Relaxed structures: C2221 Y3TaO7(100) on F-43m InP(110)

1 cell of Y3TaO7(100) on 3 of InP(110), with [001] along [1-1-2]; the film is strained by −2.6% and −2.9% in the plane and +2.8% along its normal. The learned potential PET-MAD placed the film on the substrate, for up to three pairs of terminations. DFT then relaxed up to 6 Å on each side of the interface, with the rest of the substrate held and the rest of the film rigid, and the same atoms of each slab alone.

The interface (33 In, 70 O, 33 P, 10 Ta and 30 Y atoms), relaxed in r2SCAN+rVV10:
176
Lattice="4.162 5.886 0 -8.3241 5.886 0 0 0 56" pbc="T T F"
P -2.083 4.235 6.858
P 2.079 4.235 6.858
P -2.083 10.121 6.858
In -4.165 5.468 7.519
In -0.003 5.468 7.519
In -4.165 11.354 7.519
In -2.078 2.93 9.079
In -6.24 8.816 9.079
In -2.078 8.816 9.079
P 0.002 1.466 9.179
P -4.16 7.352 9.179
P 0.002 7.352 9.179
P -2.08 4.383 11.212
P 2.082 4.383 11.212
P -2.08 10.269 11.212
In -4.16 5.865 11.272
In 0.002 5.865 11.272
In -4.16 11.752 11.272
P 0 1.472 13.319
In -2.081 2.943 13.319
In 2.081 2.943 13.319
P -4.162 7.357 13.319
P 0 7.357 13.319
In -2.081 8.829 13.319
In 0 0 15.4
P -6.243 4.414 15.4
P -2.081 4.415 15.4
P 2.081 4.415 15.4
In -4.162 5.886 15.4
In 0 5.886 15.4
P 0 1.472 17.481
In -2.081 2.943 17.481
In 2.081 2.943 17.481
P -4.162 7.357 17.481
P 0 7.357 17.481
In -2.081 8.829 17.481
In 0 0 19.562
P -6.243 4.414 19.562
P -2.081 4.415 19.562
P 2.081 4.415 19.562
In -4.162 5.886 19.562
In 0 5.886 19.562
P 0 1.472 21.643
In -2.081 2.943 21.643
In 2.081 2.943 21.643
P -4.162 7.357 21.643
P 0 7.357 21.643
In -2.081 8.829 21.643
P 2.057 4.475 23.634
In -4.132 5.855 23.694
In -4.151 11.751 23.675
P -2.082 4.374 23.761
In -0.044 5.947 23.834
P -2.064 10.274 23.77
P -0.05 1.64 25.631
In -6.182 8.794 25.598
P -4.109 7.345 25.758
In -2.222 3.012 25.943
In -2.008 8.805 25.89
P -0.018 7.225 26.089
In -4.241 11.626 27.31
P 2.142 4.274 27.657
In -3.957 5.825 27.783
P -2.133 10.303 28.011
In -0.071 5.358 28.127
P -2.228 4.082 28.242
O -4.217 7.151 29.493
Y -6.348 6.538 29.885
Y -4.562 9.482 29.878
O -0.202 0.197 29.998
O 1.791 2.678 30.35
O 0.305 5.129 30.285
O -0.663 2.579 31.509
Ta 0.803 3.876 31.533
Y -3.337 6.63 31.62
O -3.393 9.056 31.558
O -3.312 4.457 31.697
O 2.628 4.68 31.682
O -5.651 5.902 31.741
Ta 3.078 6.592 31.72
O -1.367 7.333 31.936
Y -1.178 9.497 32.053
O 1.512 7.137 32.546
O -0.107 0.313 33.245
O 1.78 2.819 33.238
Y -2.122 3.5 33.224
O -0.065 4.547 33.157
Y -4.474 9.65 33.451
Y -0.374 6.664 33.711
Y -6.226 6.586 33.781
O -4.067 7.497 33.943
O -4.165 3.072 33.983
O -2.345 10.107 33.975
O -2.344 5.46 34.265
Y 0.867 3.652 35.175
O -1.27 2.923 35.416
O 0.827 5.974 35.449
O -4.929 5.586 35.497
Ta -3.236 6.564 35.504
O -7.286 7.272 35.542
O -1.636 7.657 35.492
Ta -1.153 9.55 35.508
O -5.268 10.186 35.501
Y 3.008 6.588 35.755
O -4.075 3.174 36.88
O -2.401 10 36.884
O -2.325 5.713 37.069
O -4.151 7.461 37.074
Y -6.241 6.418 37.277
Y -0.237 6.758 37.275
Y -2.005 3.585 37.558
Y -4.473 9.591 37.561
O -0.033 0.126 37.768
O 1.88 7.163 37.765
O 1.778 2.612 37.963
O 0.065 4.676 37.964
Y -3.237 6.589 39.075
O -0.735 2.609 39.335
Ta 0.921 3.645 39.333
O -3.125 4.29 39.333
O 2.578 4.681 39.332
O -5.38 5.899 39.333
Ta 3.002 6.588 39.331
O -1.096 7.275 39.335
O -3.351 8.883 39.334
Y -1.154 9.531 39.585
O 0.087 0.231 40.71
O 1.761 7.057 40.714
O 1.837 2.769 40.898
O 0.011 4.518 40.904
Y -2.079 3.475 41.107
Y -4.399 9.701 41.105
Y -6.167 6.528 41.388
Y -0.311 6.648 41.391
O -4.196 3.069 41.597
O -2.282 10.106 41.595
O -2.384 5.555 41.793
O -4.097 7.619 41.794
Y 0.925 3.646 42.905
O -1.218 2.956 43.163
O -4.897 5.552 43.165
O 0.811 5.94 43.164
Ta -3.241 6.588 43.163
O -7.287 7.233 43.163
O -1.583 7.624 43.162
Ta -1.16 9.531 43.16
O -5.258 10.218 43.165
Y 2.993 6.634 43.471
O -3.959 3.186 44.378
O -2.306 5.688 44.681
O -4.185 7.495 44.697
O -2.3 9.978 44.719
Y -6.31 6.419 44.905
Y -0.237 6.807 44.967
Y -4.462 9.668 45.203
O -0.062 0.128 45.42
Y -2.053 3.626 45.424
O 1.88 7.256 45.439
O 1.682 2.731 45.466
O -0.034 4.8 46.005
Y -3.248 6.594 46.566
O -1.299 7.511 46.697
Ta 0.967 3.539 46.949
O -3.359 4.406 46.981
O 2.602 4.66 46.973
O -5.536 6.115 47.01
Ta 2.687 6.663 47.134
O -0.673 2.583 47.214
O -3.627 8.788 47.154
Y -1.266 9.574 47.186
O 1.233 6.72 48.103
O -0.159 0.263 48.574
O 1.842 2.85 48.662
Y -4.448 9.854 48.717
Y -6.452 6.495 48.843
O -2.284 10.245 49.131

The strained slab of C2221 Y3TaO7(100) alone (70 O, 10 Ta and 30 Y atoms), relaxed in r2SCAN+rVV10:
110
Lattice="4.162 5.886 0 -8.3241 5.886 0 0 0 33.6" pbc="T T F"
O -4.3 7.404 7
Y -6.308 6.689 7.281
Y -4.659 9.574 7.41
O -0.112 0.088 7.473
O 1.662 2.826 7.547
O 0.187 5.235 7.966
O -0.694 2.545 8.916
Ta 0.726 3.91 8.978
Y -3.34 6.687 8.96
O -3.38 9.174 8.973
O -5.665 5.977 9.125
O -3.328 4.497 9.155
O 2.587 4.656 9.152
Ta 3.094 6.565 9.176
O -1.402 7.407 9.431
Y -1.183 9.548 9.573
O 1.554 7.109 10.068
O -0.079 0.288 10.678
O 1.806 2.797 10.706
Y -2.136 3.488 10.69
O -0.092 4.494 10.668
Y -4.478 9.641 10.928
Y -6.207 6.594 11.233
Y -0.379 6.64 11.154
O -4.042 7.487 11.379
O -2.345 10.119 11.444
O -4.166 3.072 11.452
O -2.337 5.427 11.766
Y 0.861 3.636 12.633
O -1.274 2.905 12.886
O 0.82 5.969 12.91
O -1.634 7.655 12.947
O -4.928 5.584 12.957
Ta -3.23 6.558 12.961
O -7.286 7.253 12.994
Ta -1.151 9.546 12.981
O -5.265 10.181 12.961
Y 3.006 6.582 13.219
O -4.077 3.168 14.344
O -2.403 9.995 14.348
O -2.326 5.707 14.532
O -4.152 7.455 14.537
Y -6.242 6.412 14.741
Y -0.239 6.752 14.739
Y -2.007 3.579 15.021
Y -4.475 9.585 15.025
O -0.035 0.12 15.231
O 1.878 7.158 15.228
O 1.776 2.607 15.427
O 0.063 4.671 15.428
Y -3.239 6.583 16.538
O -0.737 2.603 16.798
Ta 0.919 3.64 16.797
O -3.127 4.285 16.796
O 2.577 4.675 16.795
O -5.382 5.893 16.797
Ta 3.001 6.582 16.794
O -1.098 7.269 16.799
O -3.353 8.877 16.797
Y -1.156 9.525 17.049
O 0.085 0.225 18.173
O 1.759 7.052 18.178
O 1.836 2.764 18.362
O 0.01 4.512 18.367
Y -2.08 3.469 18.57
Y -4.401 9.695 18.569
Y -6.169 6.522 18.851
Y -0.312 6.642 18.855
O -4.197 3.063 19.061
O -2.284 10.101 19.058
O -2.386 5.55 19.256
O -4.099 7.614 19.257
Y 0.923 3.64 20.368
O -1.22 2.95 20.627
O -4.899 5.546 20.628
O 0.809 5.934 20.627
Ta -3.242 6.583 20.627
O -7.289 7.228 20.626
O -1.585 7.618 20.625
Ta -1.161 9.525 20.624
O -5.26 10.212 20.628
Y 2.991 6.628 20.934
O -3.961 3.18 21.841
O -2.308 5.682 22.145
O -4.187 7.489 22.161
O -2.302 9.972 22.183
Y -6.311 6.413 22.369
Y -0.239 6.802 22.431
Y -4.464 9.662 22.667
O -0.064 0.122 22.883
O 1.68 2.725 22.929
Y -2.054 3.621 22.888
O 1.878 7.25 22.902
O -0.036 4.794 23.469
Y -3.25 6.588 24.029
O -1.301 7.505 24.16
Ta 0.965 3.533 24.412
O -3.361 4.4 24.444
O 2.6 4.654 24.436
O -5.537 6.109 24.474
Ta 2.686 6.658 24.598
O -3.629 8.782 24.617
Y -1.268 9.569 24.649
O -0.675 2.577 24.677
O 1.231 6.715 25.566
O -0.161 0.257 26.037
O 1.841 2.844 26.125
Y -4.45 9.849 26.18
Y -6.454 6.489 26.306
O -2.285 10.24 26.594

The interface (33 In, 70 O, 33 P, 10 Ta and 30 Y atoms), relaxed in r2SCAN+rVV10:
176
Lattice="4.162 5.886 0 -8.3241 5.886 0 0 0 56" pbc="T T F"
P -2.083 4.235 7.255
P 2.079 4.235 7.255
P -2.083 10.121 7.255
In -4.165 5.468 7.916
In -0.003 5.468 7.916
In -4.165 11.354 7.916
In -2.078 2.93 9.476
In -6.24 8.816 9.476
In -2.078 8.816 9.476
P 0.002 1.466 9.576
P -4.16 7.352 9.576
P 0.002 7.352 9.576
P -2.08 4.383 11.609
P 2.082 4.383 11.609
P -2.08 10.269 11.609
In -4.16 5.865 11.669
In 0.002 5.865 11.669
In -4.16 11.752 11.669
P 0 1.472 13.716
In -2.081 2.943 13.716
In 2.081 2.943 13.716
P -4.162 7.357 13.716
P 0 7.357 13.716
In -2.081 8.829 13.716
In 0 0 15.797
P -6.243 4.414 15.797
P -2.081 4.415 15.797
P 2.081 4.415 15.797
In -4.162 5.886 15.797
In 0 5.886 15.797
P 0 1.472 17.878
In -2.081 2.943 17.878
In 2.081 2.943 17.878
P -4.162 7.357 17.878
P 0 7.357 17.878
In -2.081 8.829 17.878
In 0 0 19.959
P -6.243 4.414 19.959
P -2.081 4.415 19.959
P 2.081 4.415 19.959
In -4.162 5.886 19.959
In 0 5.886 19.959
P 0 1.472 22.04
In -2.081 2.943 22.04
In 2.081 2.943 22.04
P -4.162 7.357 22.04
P 0 7.357 22.04
In -2.081 8.829 22.04
P 2.116 4.415 24.07
P -6.303 4.469 24.064
In -4.152 5.858 24.131
In 0.028 5.869 24.074
In -0.029 0.091 24.212
P -2.05 4.377 24.193
P -0.073 7.589 26.019
In -6.202 8.797 26.126
In -2.271 8.89 26.104
P -4.199 7.204 26.296
P 0.088 1.456 26.419
In -1.998 2.926 26.354
In -0.11 5.657 27.549
P 2.217 4.955 27.594
In -4.372 5.398 28.209
P -2.197 9.853 28.404
P -1.99 4.358 28.591
In -7.974 5.972 28.708
Y -2.355 7.18 29.922
Y 1.742 3.757 30.01
O -4.414 6.612 29.996
O -7.026 7.443 30.02
O -4.648 10.86 30.399
O -2.939 8.372 31.42
O 0.627 4.64 31.535
O -6.311 5.068 31.533
Ta -5.779 6.895 31.524
O -3.807 3.238 31.646
O -1.525 6.214 31.644
O -5.433 8.851 31.713
O -1.564 1.75 31.922
Y -1.705 3.929 31.937
Ta -3.765 9.973 31.892
Y 0.572 6.974 32.127
O -4.485 6.409 32.846
O -6.928 7.37 33.071
Y -4.862 4.216 33.316
O -4.721 10.774 33.355
Y 1.624 3.796 33.479
Y -2.563 7.073 33.598
O -2.771 9.318 33.595
Y -0.673 1.174 33.781
O -2.754 4.627 33.928
O -0.464 3.486 33.974
O 1.276 5.949 34.116
O -0.38 7.967 34.052
O -2.072 2.149 35.495
Ta -1.648 4.076 35.495
O -1.208 5.974 35.5
Ta 0.442 6.992 35.538
O -3.603 7.584 35.482
O -5.864 9.25 35.543
Y -3.669 9.945 35.462
O -5.653 4.769 35.562
O -7.97 6.327 35.578
Y -5.799 6.996 35.765
O -0.389 3.584 36.894
O -2.878 4.524 36.89
O 1.36 6.123 37.083
O -0.466 7.871 37.078
Y -0.712 1.28 37.287
Y -2.554 6.826 37.285
Y 1.682 3.993 37.571
Y -4.948 4.113 37.567
O -4.671 6.42 37.775
O -6.919 7.572 37.777
O -2.855 8.908 37.974
O -4.569 10.971 37.973
Y 0.447 6.995 39.085
O -1.573 1.798 39.343
O -3.828 3.407 39.343
O 0.56 4.701 39.343
O -6.217 5.089 39.344
O -1.695 6.309 39.345
Ta -5.793 6.996 39.34
O -5.369 8.903 39.341
Ta -3.712 9.938 39.343
Y -1.637 4.053 39.595
O -4.551 6.527 40.724
O -7.04 7.467 40.72
O -2.802 9.066 40.913
O -4.628 10.814 40.908
Y 1.609 3.883 41.115
Y -4.874 4.223 41.117
Y -0.786 1.17 41.397
Y -2.48 6.936 41.401
O -0.509 3.477 41.605
O -2.757 4.629 41.607
O 1.307 5.964 41.804
O -0.407 8.028 41.803
Y -3.715 9.938 42.914
O -2.055 2.146 43.174
Ta -1.631 4.053 43.17
O -5.735 4.742 43.173
O -1.207 5.96 43.171
O -7.99 6.35 43.172
Ta 0.45 6.995 43.173
O -3.602 7.644 43.173
O -5.857 9.252 43.175
Y -5.788 7.056 43.492
O -2.902 4.463 44.576
O -0.454 3.629 44.707
O 1.322 6.079 44.706
O -0.479 7.96 44.706
Y -0.676 1.213 44.954
Y -2.636 6.96 44.965
O -3.067 9.201 45.148
Y -5.046 4.21 45.164
O -6.931 7.658 45.402
Y 1.703 4.037 45.495
O -4.695 6.462 45.474
O 3.627 5.203 46.146
Y -1.796 4.007 46.604
O -1.586 6.039 46.63
Y 0.254 7.1 46.667
O -6.261 5.019 46.825
O -1.713 1.812 46.894
Ta -3.569 9.505 47.022
O -5.347 8.806 47.117
Ta -5.993 6.977 47.152
O -3.827 3.549 47.278
O 1.076 5.19 47.407
O -2.189 8.412 47.638
O 0.758 1.327 48.056
Y 3.077 5.966 48.112
O -4.867 6.347 48.544
Y -5.318 4.287 48.639
O -3.687 10.386 48.748

The strained slab of C2221 Y3TaO7(100) alone (70 O, 10 Ta and 30 Y atoms), relaxed in r2SCAN+rVV10:
110
Lattice="4.162 5.886 0 -8.3241 5.886 0 0 0 32" pbc="T T F"
O -5.396 7.185 6.614
Y 1.927 3.559 6.713
O -4.615 10.551 6.778
Y -3.469 6.167 7.222
O -2.89 8.323 7.263
O 0.588 2.04 7.764
O -3.5 4.039 7.894
O 0.749 4.745 8.066
O -6.311 5.076 8.208
Ta -3.639 9.716 8.188
O -1.611 6.149 8.423
Ta -6.235 6.979 8.356
O -5.39 8.823 8.547
Y -1.421 3.878 8.665
Y 0.489 6.813 8.747
O -1.832 1.801 8.776
O -4.367 6.433 9.178
Y -4.819 4.229 9.843
O -2.684 9.053 9.915
O -4.528 10.791 9.873
Y 1.778 3.837 10.214
O -6.685 7.351 10.244
Y -0.617 1.11 10.429
Y -2.514 6.92 10.36
O -2.755 4.543 10.595
O -0.322 7.957 10.614
O -0.364 3.498 10.651
O 1.278 5.919 10.778
Y -3.596 9.925 11.842
O -5.605 4.745 12.048
O -2.042 2.134 12.118
Ta -1.632 4.056 12.146
O -1.197 5.974 12.125
O -3.604 7.581 12.108
Ta 0.462 7.007 12.175
O -5.767 9.299 12.221
O -8.012 6.242 12.262
Y -5.798 6.999 12.404
O -0.389 3.587 13.533
O -2.878 4.527 13.528
O 1.36 6.126 13.722
O -0.466 7.874 13.717
Y -0.712 1.283 13.925
Y -2.553 6.829 13.924
Y 1.682 3.996 14.21
Y -4.947 4.116 14.206
O -4.671 6.423 14.413
O -6.919 7.575 14.416
O -2.855 8.911 14.612
O -4.569 10.975 14.611
Y 0.447 6.998 15.723
O -1.573 1.802 15.982
O -3.828 3.41 15.981
O 0.561 4.704 15.982
O -6.217 5.092 15.983
O -1.695 6.312 15.983
Ta -5.793 6.999 15.979
O -5.369 8.906 15.98
Ta -3.712 9.941 15.981
Y -1.636 4.056 16.233
O -4.551 6.53 17.362
O -7.04 7.47 17.358
O -4.628 10.817 17.547
O -2.802 9.069 17.552
Y 1.609 3.886 17.753
Y -4.874 4.226 17.755
Y -0.785 1.173 18.036
Y -2.48 6.939 18.039
O -0.508 3.481 18.243
O -2.757 4.632 18.246
O 1.307 5.968 18.442
O -0.407 8.031 18.441
Y -3.715 9.941 19.553
O -2.055 2.149 19.813
Ta -1.631 4.056 19.809
O -5.735 4.745 19.811
O -1.207 5.963 19.81
O -7.99 6.354 19.811
Ta 0.45 6.998 19.811
O -3.602 7.647 19.812
O -5.857 9.255 19.813
Y -5.788 7.059 20.131
O -2.902 4.466 21.215
O -0.454 3.632 21.345
O 1.322 6.082 21.344
O -0.479 7.964 21.344
Y -0.676 1.216 21.593
Y -2.636 6.963 21.603
Y -5.046 4.213 21.803
O -3.067 9.204 21.787
O -6.93 7.661 22.04
Y 1.703 4.04 22.134
O -4.694 6.465 22.113
O 3.628 5.206 22.785
Y -1.796 4.01 23.243
O -1.586 6.043 23.268
Y 0.254 7.104 23.305
O -1.713 1.815 23.533
O -6.261 5.022 23.464
Ta -3.569 9.508 23.66
Ta -5.993 6.98 23.79
O -5.347 8.809 23.755
O -3.827 3.553 23.916
O 1.076 5.193 24.046
O -2.189 8.415 24.277
O 0.758 1.33 24.695
Y 3.078 5.969 24.751
O -4.867 6.351 25.183
Y -5.318 4.29 25.277
O -3.686 10.389 25.386
